Relaxed crystal structures

V6Mo5Ru (Immm), relaxed in r2SCAN:
{"group": "Immm", "cell": {"a": 4.308, "b": 6.087, "c": 12.912}, "sites": [["V", "4g", 0, 0.2502, 0], ["V", "8l", 0, 0.2498, 0.334], ["Mo", "2b", 0, 0.5, 0.5], ["Mo", "4i", 0, 0, 0.1667], ["Mo", "4j", 0.5, 0, 0.3347], ["Ru", "2c", 0.5, 0.5, 0]]}

V3Ru2Au2 (I4/mmm), relaxed in r2SCAN:
{"group": "I4/mmm", "cell": {"a": 2.894, "c": 24.801}, "sites": [["V", "2a", 0, 0, 0], ["V", "4e", 0, 0, 0.1297], ["Ru", "4e", 0, 0, 0.4407], ["Au", "4e", 0, 0, 0.2941]]}

V2RuAu (P4/nmm), relaxed in r2SCAN:
{"group": "P4/nmm", "origin": 2, "cell": {"a": 2.894, "c": 13.979}, "sites": [["V", "2c", 0.25, 0.25, 0.0563], ["Ru", "2c", 0.25, 0.25, 0.8401], ["V", "2c", 0.25, 0.25, 0.2867], ["Au", "2c", 0.25, 0.25, 0.5782]]}

V9Ru3Au4 (P4mm), relaxed in r2SCAN:
{"group": "P4mm", "cell": {"a": 4.281, "c": 12.604}, "sites": [["Au", "1a", 0, 0, 0.08], ["Au", "1b", 0.5, 0.5, 0.0782], ["V", "2c", 0.5, 0, 0.2122], ["V", "1a", 0, 0, 0.325], ["Ru", "1b", 0.5, 0.5, 0.3242], ["V", "2c", 0.5, 0, 0.4409], ["Ru", "1a", 0, 0, 0.559], ["Ru", "1b", 0.5, 0.5, 0.5579], ["V", "2c", 0.5, 0, 0.6794], ["V", "1a", 0, 0, 0.7909], ["V", "1b", 0.5, 0.5, 0.7904], ["Au", "2c", 0.5, 0, 0.9224]]}

V3Au (P4/nmm), relaxed in r2SCAN:
{"group": "P4/nmm", "origin": 2, "cell": {"a": 3.047, "c": 12.575}, "sites": [["V", "2c", 0.25, 0.25, 0.0613], ["V", "2c", 0.25, 0.25, 0.8248], ["V", "2c", 0.25, 0.25, 0.2878], ["Au", "2c", 0.25, 0.25, 0.5793]]}

V2RuPd (P4/nmm), relaxed in r2SCAN:
{"group": "P4/nmm", "origin": 2, "cell": {"a": 2.882, "c": 13.401}, "sites": [["V", "2c", 0.25, 0.25, 0.0584], ["Ru", "2c", 0.25, 0.25, 0.8317], ["V", "2c", 0.25, 0.25, 0.2985], ["Pd", "2c", 0.25, 0.25, 0.5746]]}

V4Ru2Pt3 (I4/mmm), relaxed in r2SCAN:
{"group": "I4/mmm", "cell": {"a": 2.777, "c": 32.899}, "sites": [["Pt", "2a", 0, 0, 0], ["V", "4e", 0, 0, 0.4415], ["Ru", "4e", 0, 0, 0.1094], ["V", "4e", 0, 0, 0.3379], ["Pt", "4e", 0, 0, 0.2173]]}

V8Ru4Pd3 (I4/mmm), relaxed in r2SCAN:
{"group": "I4/mmm", "cell": {"a": 2.873, "c": 50.444}, "sites": [["Pd", "2a", 0, 0, 0], ["V", "4e", 0, 0, 0.4632], ["Ru", "4e", 0, 0, 0.0715], ["V", "4e", 0, 0, 0.3993], ["V", "4e", 0, 0, 0.1319], ["Ru", "4e", 0, 0, 0.3389], ["V", "4e", 0, 0, 0.1959], ["Pd", "4e", 0, 0, 0.2699]]}

V8Ru3Pd (P4/mmm), relaxed in r2SCAN:
{"group": "P4/mmm", "cell": {"a": 4.203, "c": 9.134}, "sites": [["Ru", "1a", 0, 0, 0], ["Pd", "1c", 0.5, 0.5, 0], ["V", "4i", 0, 0.5, 0.174], ["V", "2g", 0, 0, 0.3329], ["V", "2h", 0.5, 0.5, 0.3337], ["Ru", "2e", 0, 0.5, 0.5]]}

V4RuAu2 (I4/mmm), relaxed in r2SCAN:
{"group": "I4/mmm", "cell": {"a": 3.032, "c": 22.196}, "sites": [["Ru", "2a", 0, 0, 0], ["V", "4e", 0, 0, 0.4324], ["V", "4e", 0, 0, 0.1315], ["Au", "4e", 0, 0, 0.2945]]}

V3RuPd4 (Pmmm), relaxed in r2SCAN:
{"group": "Pmmm", "cell": {"a": 2.843, "b": 3.512, "c": 11.405}, "sites": [["Ru", "1a", 0, 0, 0], ["V", "2t", 0.5, 0.5, 0.1209], ["Pd", "2q", 0, 0, 0.2392], ["Pd", "2t", 0.5, 0.5, 0.3793], ["V", "1c", 0, 0, 0.5]]}

V4RuPt7 (Cmm2), relaxed in LDA:
{"group": "Cmm2", "cell": {"a": 5.379, "b": 7.449, "c": 8.259}, "sites": [["V", "2a", 0, 0, 0.0025], ["V", "2b", 0, 0.5, 0], ["Pt", "4c", 0.25, 0.25, 0.1645], ["Ru", "2a", 0, 0, 0.3408], ["Pt", "2b", 0, 0.5, 0.339], ["V", "4c", 0.25, 0.25, 0.4945], ["Pt", "2a", 0, 0, 0.6596], ["Pt", "2b", 0, 0.5, 0.6604], ["Pt", "4c", 0.25, 0.25, 0.8417]]}

V3RuSi8 (P4/mmm), relaxed in LDA:
{"group": "P4/mmm", "cell": {"a": 4.383, "c": 7.626}, "sites": [["Ru", "1a", 0, 0, 0], ["V", "1c", 0.5, 0.5, 0], ["V", "2e", 0, 0.5, 0.5], ["Si", "2g", 0, 0, 0.3426], ["Si", "2h", 0.5, 0.5, 0.3352], ["Si", "4i", 0, 0.5, 0.1677]]}

V7Ru8Ga7 (Cmmm), relaxed in LDA:
{"group": "Cmmm", "cell": {"a": 4.182, "b": 33.006, "c": 4.182}, "sites": [["V", "2a", 0, 0, 0], ["Ga", "2c", 0.5, 0, 0.5], ["Ru", "4j", 0, 0.0451, 0.5], ["Ru", "4i", 0, 0.4549, 0], ["Ga", "4i", 0, 0.0894, 0], ["V", "4j", 0, 0.4124, 0.5], ["Ru", "4j", 0, 0.1348, 0.5], ["Ru", "4i", 0, 0.3652, 0], ["V", "4i", 0, 0.1773, 0], ["V", "4j", 0, 0.3225, 0.5], ["Ga", "4j", 0, 0.2237, 0.5], ["Ga", "4i", 0, 0.2765, 0]]}

V7Ru5Pd4 (P4mm), relaxed in r2SCAN:
{"group": "P4mm", "cell": {"a": 4.21, "c": 12.561}, "sites": [["Pd", "1a", 0, 0, 0.074], ["Pd", "1b", 0.5, 0.5, 0.0746], ["V", "2c", 0.5, 0, 0.1974], ["Ru", "1a", 0, 0, 0.3217], ["Ru", "1b", 0.5, 0.5, 0.3151], ["V", "2c", 0.5, 0, 0.443], ["V", "1a", 0, 0, 0.5593], ["Ru", "1b", 0.5, 0.5, 0.5393], ["Ru", "2c", 0.5, 0, 0.6874], ["V", "1a", 0, 0, 0.8011], ["V", "1b", 0.5, 0.5, 0.7963], ["Pd", "2c", 0.5, 0, 0.9237]]}
